Relaxed surfaces of TiSc2N3 (I4/mmm)

Miller indices refer to the conventional cell with roughly a = 3.1 Å, c = 13.3 Å. A slab's termination, or an adsorbate's site, needn't be the most stable one. Unless it was free, the lattice is the bulk crystal's, which may come from another functional.

A (001) slab with O added as an adsorbate (N24OSc16Ti8), relaxed in RPBE with the first 32 atoms held:
49
Lattice="6.2994 0 0 0 6.2994 0 0 0 25.9264" pbc="T T F"
Sc 0 0 6.26
Sc 3.15 0 6.26
N 1.575 1.575 6.255
N 4.725 1.575 6.255
Sc 0 3.15 6.26
Sc 3.15 3.15 6.26
N 1.575 4.725 6.255
N 4.725 4.725 6.255
N 0 0 8.375
N 3.15 0 8.375
Ti 1.575 1.575 8.406
Ti 4.725 1.575 8.406
N 0 3.15 8.375
N 3.15 3.15 8.375
Ti 1.575 4.725 8.406
Ti 4.725 4.725 8.406
N 1.575 1.575 10.533
N 4.725 1.575 10.533
N 1.575 4.725 10.533
N 4.725 4.725 10.533
Sc 0 0 10.582
Sc 3.15 0 10.582
Sc 0 3.15 10.582
Sc 3.15 3.15 10.582
Sc 1.575 1.575 12.845
Sc 4.725 1.575 12.845
Sc 1.575 4.725 12.845
Sc 4.725 4.725 12.845
N 0 0 12.893
N 3.15 0 12.893
N 0 3.15 12.893
N 3.15 3.15 12.893
N 4.725 1.621 15.043
N 4.725 4.678 15.043
Ti 0.071 0 15.068
Ti 3.079 0 15.068
N 1.575 1.575 15.071
Ti 0.064 3.15 15.112
Ti 3.086 3.15 15.112
N 1.575 4.724 15.071
N 3.264 0 16.967
N 6.185 0 16.967
Sc 4.725 1.584 17.141
N 3.152 3.15 17.149
N 6.297 3.15 17.149
Sc 4.725 4.716 17.141
Sc 1.575 1.441 17.517
Sc 1.575 4.858 17.517
O 1.575 0 18.879
